Relaxed structures: Fm-3m NdS(100) on P6/mmm LaZn5(10-10)

4 cells of NdS(100) on 3 of LaZn5(10-10), with [011] along [0001]; the film is strained by +3.1% and +0.1% in the plane and −0.2% along its normal. The learned potential PET-MAD placed the film on the substrate, for up to three pairs of terminations. DFT then relaxed up to 6 Å on each side of the interface, with the rest of the substrate held and the rest of the film rigid, and the same atoms of each slab alone.

The interface (9 La, 20 Nd, 20 S and 45 Zn atoms), relaxed in r2SCAN+rVV10:
94
Lattice="4.1829 0 0 0 16.2294 0 0 0 40.32" pbc="T T F"
La 4.181 2.705 6.893
La 4.181 8.115 6.893
La 4.181 13.525 6.893
Zn 2.088 0.001 6.982
Zn 2.088 5.41 6.982
Zn 2.088 10.82 6.982
Zn 4.179 0.002 8.431
Zn 4.179 5.412 8.431
Zn 4.179 10.821 8.431
Zn 2.088 1.387 9.204
Zn 2.088 4.02 9.201
Zn 2.088 6.797 9.204
Zn 2.088 9.43 9.201
Zn 2.088 12.207 9.204
Zn 2.088 14.84 9.201
Zn 4.18 2.704 9.99
Zn 4.18 8.114 9.99
Zn 4.18 13.523 9.99
La 0.002 0 11.52
Zn 2.089 2.702 11.527
La 0.002 5.41 11.52
Zn 2.089 8.112 11.527
La 0.002 10.82 11.52
Zn 2.089 13.521 11.527
Zn 0 2.705 13.046
Zn 0 8.115 13.046
Zn 0 13.524 13.046
Zn 2.091 1.353 13.827
Zn 2.091 4.057 13.827
Zn 2.091 6.762 13.827
Zn 2.091 9.467 13.827
Zn 2.091 12.172 13.827
Zn 2.091 14.877 13.827
Zn 0 0.049 14.608
Zn 0 5.409 14.599
Zn 0 10.771 14.604
La 0 13.52 16.113
Zn 2.091 0.01 16.186
La 0 2.762 16.22
Zn 2.091 5.41 16.179
La 0 8.062 16.214
Zn 2.091 10.803 16.182
Zn 0 10.854 18.28
Zn 2.091 12.24 18.303
Zn 2.091 14.798 18.306
Zn 0 16.188 18.255
Zn 2.091 1.356 18.439
Zn 2.091 4.068 18.393
Zn 2.091 6.752 18.384
Zn 2.091 9.453 18.424
Zn 0 5.411 19.176
Zn 0 13.516 19.228
Zn 0 2.517 19.285
Zn 0 8.296 19.288
Nd 2.091 11.352 21.339
Nd 2.092 15.609 21.355
Nd 2.092 3.383 21.524
Nd 2.091 7.33 21.509
S 0 1.34 21.613
S 0 9.379 21.613
S 0 13.478 21.624
S 0 5.362 21.75
S 2.092 3.329 24.424
S 2.092 7.39 24.419
S 2.092 11.447 24.36
S 2.092 15.499 24.364
Nd 0.001 1.315 24.454
Nd 0 5.359 24.524
Nd 0 9.407 24.458
Nd 0.001 13.471 24.466
S 0 1.301 27.301
Nd 2.092 3.329 27.301
S 0 5.358 27.301
Nd 2.092 7.387 27.301
S 0 9.415 27.301
Nd 2.092 11.444 27.301
S 0 13.473 27.301
Nd 2.092 15.502 27.301
Nd 0.002 1.306 30.247
S 2.091 3.335 30.227
Nd 0.002 5.364 30.247
S 2.091 7.393 30.227
Nd 0.002 9.421 30.247
S 2.091 11.45 30.227
Nd 0.002 13.478 30.247
S 2.091 15.507 30.227
Nd 2.09 3.336 33.043
Nd 2.09 7.393 33.043
Nd 2.09 11.45 33.043
Nd 2.09 15.508 33.043
S 4.182 1.307 33.293
S 4.182 5.365 33.293
S 4.182 9.422 33.293
S 4.182 13.479 33.293

The strained slab of Fm-3m NdS(100) alone (20 Nd and 20 S atoms), relaxed in r2SCAN+rVV10:
40
Lattice="4.1829 0 0 0 16.2294 0 0 0 25.6" pbc="T T F"
S 0.003 1.288 6.968
S 0.003 5.345 6.968
S 0.003 9.402 6.968
S 0.003 13.46 6.968
Nd 2.095 3.316 7.271
Nd 2.095 7.374 7.272
Nd 2.095 11.431 7.271
Nd 2.095 15.489 7.272
Nd 0.004 1.286 9.921
Nd 0.004 5.344 9.921
Nd 0.004 9.401 9.921
Nd 0.004 13.459 9.921
S 2.095 3.315 9.992
S 2.095 7.373 9.992
S 2.095 11.43 9.992
S 2.095 15.487 9.992
S 0.005 1.284 12.802
Nd 2.097 3.313 12.802
S 0.005 5.342 12.802
Nd 2.097 7.37 12.802
S 0.005 9.399 12.802
Nd 2.097 11.428 12.802
S 0.005 13.457 12.802
Nd 2.097 15.485 12.802
Nd 0.007 1.29 15.748
S 2.096 3.319 15.728
Nd 0.007 5.348 15.748
S 2.096 7.377 15.728
Nd 0.007 9.405 15.748
S 2.096 11.434 15.728
Nd 0.007 13.462 15.748
S 2.096 15.491 15.728
Nd 2.095 3.319 18.544
Nd 2.095 7.377 18.544
Nd 2.095 11.434 18.544
Nd 2.095 15.491 18.544
S 0.004 1.291 18.794
S 0.004 5.348 18.794
S 0.004 9.406 18.794
S 0.004 13.463 18.794

The interface (9 La, 20 Nd, 20 S and 45 Zn atoms), relaxed in r2SCAN+rVV10:
94
Lattice="4.1829 0 0 0 16.2294 0 0 0 40.32" pbc="T T F"
Zn 4.174 5.402 6.595
Zn 4.174 10.812 6.595
Zn 4.174 16.221 6.595
Zn 2.084 1.282 7.363
Zn 2.086 4.118 7.368
Zn 2.084 6.692 7.363
Zn 2.086 9.528 7.368
Zn 2.084 12.102 7.363
Zn 2.086 14.937 7.368
Zn 4.177 2.699 7.698
Zn 4.177 8.109 7.698
Zn 4.177 13.518 7.698
Zn 2.09 2.702 9.541
Zn 2.09 8.112 9.541
Zn 2.09 13.522 9.541
La 0.002 -0.002 9.577
La 0.002 5.408 9.577
La 0.002 10.818 9.577
Zn 4.182 2.702 11.11
Zn 4.182 8.112 11.11
Zn 4.182 13.522 11.11
Zn 2.091 1.353 11.852
Zn 2.091 4.057 11.852
Zn 2.091 6.762 11.852
Zn 2.091 9.467 11.852
Zn 2.091 12.172 11.852
Zn 2.091 14.877 11.852
Zn 0 0 12.633
Zn 0 5.41 12.633
Zn 0 10.82 12.633
Zn 2.092 -0.001 14.167
La 0 2.726 14.173
Zn 2.092 5.424 14.221
Zn 2.092 10.811 14.231
La 0 13.507 14.179
La 0 8.12 14.261
Zn 0.001 0.003 15.702
Zn 0.001 5.422 15.81
Zn 0.002 10.816 15.828
Zn 2.093 1.33 16.464
Zn 2.093 14.913 16.463
Zn 2.093 4.063 16.552
Zn 2.093 6.751 16.601
Zn 2.093 9.491 16.628
Zn 2.093 12.178 16.575
Zn 0.002 2.647 17.235
Zn 0.002 13.601 17.253
Zn 0.002 8.127 17.477
Zn 2.094 2.596 18.752
Zn 2.094 13.671 18.765
La 0.003 0.024 18.886
La 0.003 5.191 18.935
Zn 2.094 8.1 18.988
La 0.003 11.05 18.951
S 0.006 0.082 21.8
Nd 2.097 2.253 21.768
S 0.006 4.28 21.811
S 0.006 12.129 21.814
Nd 2.097 14.135 21.78
S 0.006 8.222 21.889
Nd 2.097 6.312 21.977
Nd 2.097 10.122 22.005
Nd 0.007 0.096 24.662
S 2.098 2.123 24.668
Nd 0.006 4.151 24.684
Nd 0.006 8.211 24.74
Nd 0.006 12.271 24.689
S 2.098 14.3 24.672
S 2.098 6.175 24.756
S 2.098 10.248 24.767
S 0.007 0.099 27.563
Nd 2.098 2.127 27.563
S 0.007 4.156 27.563
Nd 2.098 6.185 27.563
S 0.007 8.213 27.563
Nd 2.098 10.242 27.563
S 0.007 12.271 27.563
Nd 2.098 14.299 27.563
Nd 0.009 0.104 30.509
S 2.098 2.133 30.489
Nd 0.009 4.162 30.509
S 2.098 6.191 30.489
Nd 0.009 8.219 30.509
S 2.098 10.248 30.489
Nd 0.009 12.276 30.509
S 2.098 14.305 30.489
Nd 2.097 2.133 33.305
Nd 2.097 6.191 33.305
Nd 2.097 10.248 33.305
Nd 2.097 14.306 33.305
S 0.005 0.105 33.555
S 0.005 4.162 33.555
S 0.005 8.22 33.555
S 0.005 12.277 33.555

The interface (9 La, 20 Nd, 20 S and 45 Zn atoms), relaxed in r2SCAN+rVV10:
94
Lattice="4.1829 0 0 0 16.2294 0 0 0 40.32" pbc="T T F"
Zn 2.087 1.277 6.839
Zn 2.086 4.127 6.842
Zn 2.087 6.687 6.839
Zn 2.086 9.537 6.842
Zn 2.087 12.097 6.839
Zn 2.086 14.946 6.842
Zn 4.177 2.7 7.192
Zn 4.177 8.11 7.192
Zn 4.177 13.519 7.192
La 0 5.407 8.852
La 0 10.817 8.852
La 0 16.227 8.852
Zn 2.089 2.702 9.013
Zn 2.089 8.112 9.013
Zn 2.089 13.522 9.013
Zn 4.181 2.702 10.479
Zn 4.181 8.111 10.479
Zn 4.181 13.521 10.479
Zn 2.091 4.071 11.246
Zn 2.091 9.48 11.246
Zn 2.091 14.89 11.246
Zn 2.09 1.341 11.253
Zn 2.09 6.751 11.253
Zn 2.09 12.161 11.253
Zn 0 0 11.993
Zn 0 5.41 11.993
Zn 0 10.82 11.993
Zn 2.091 0 13.555
La 0 2.705 13.555
Zn 2.091 5.41 13.555
La 0 8.115 13.555
Zn 2.091 10.82 13.555
La 0 13.524 13.555
Zn 4.182 5.411 15.083
Zn 4.182 10.821 15.076
Zn 4.182 0.002 15.188
Zn 2.091 4.084 15.944
Zn 2.091 12.157 15.94
Zn 2.09 1.314 15.969
Zn 2.091 6.742 15.964
Zn 2.091 9.495 15.961
Zn 2.09 14.924 15.966
Zn 4.181 2.643 16.64
Zn 4.181 13.605 16.641
Zn 4.182 8.119 16.664
La 4.182 10.837 18.144
Zn 2.089 2.679 18.233
La 4.182 5.412 18.158
Zn 2.089 13.561 18.235
Zn 2.089 8.123 18.373
La 4.181 0.009 18.462
Zn 4.18 2.735 19.465
Zn 4.18 13.516 19.471
Zn 4.18 8.123 19.594
Nd 2.088 2.114 21.506
S 4.18 4.237 21.541
Nd 2.088 14.177 21.508
S 4.18 0.03 21.578
Nd 2.089 6.237 21.589
Nd 2.089 10.065 21.588
S 4.18 12.058 21.556
S 4.18 8.153 21.884
Nd 4.179 0.036 24.401
S 2.088 2.066 24.432
Nd 4.179 4.091 24.429
Nd 4.179 12.211 24.437
S 2.088 14.236 24.433
S 2.088 6.109 24.464
S 2.088 10.193 24.464
Nd 4.179 8.151 24.569
S 4.179 0.037 27.32
Nd 2.087 2.066 27.32
S 4.179 4.094 27.32
Nd 2.087 6.123 27.32
S 4.179 8.152 27.32
Nd 2.087 10.18 27.32
S 4.179 12.209 27.32
Nd 2.087 14.238 27.32
S 2.087 2.072 30.247
S 2.087 6.129 30.247
S 2.087 10.186 30.247
S 2.087 14.244 30.247
Nd 4.181 0.043 30.267
Nd 4.181 4.1 30.267
Nd 4.181 8.157 30.267
Nd 4.181 12.215 30.267
Nd 2.086 2.072 33.062
Nd 2.086 6.129 33.062
Nd 2.086 10.187 33.062
Nd 2.086 14.244 33.062
S 4.178 0.044 33.313
S 4.178 4.101 33.313
S 4.178 8.158 33.313
S 4.178 12.216 33.313
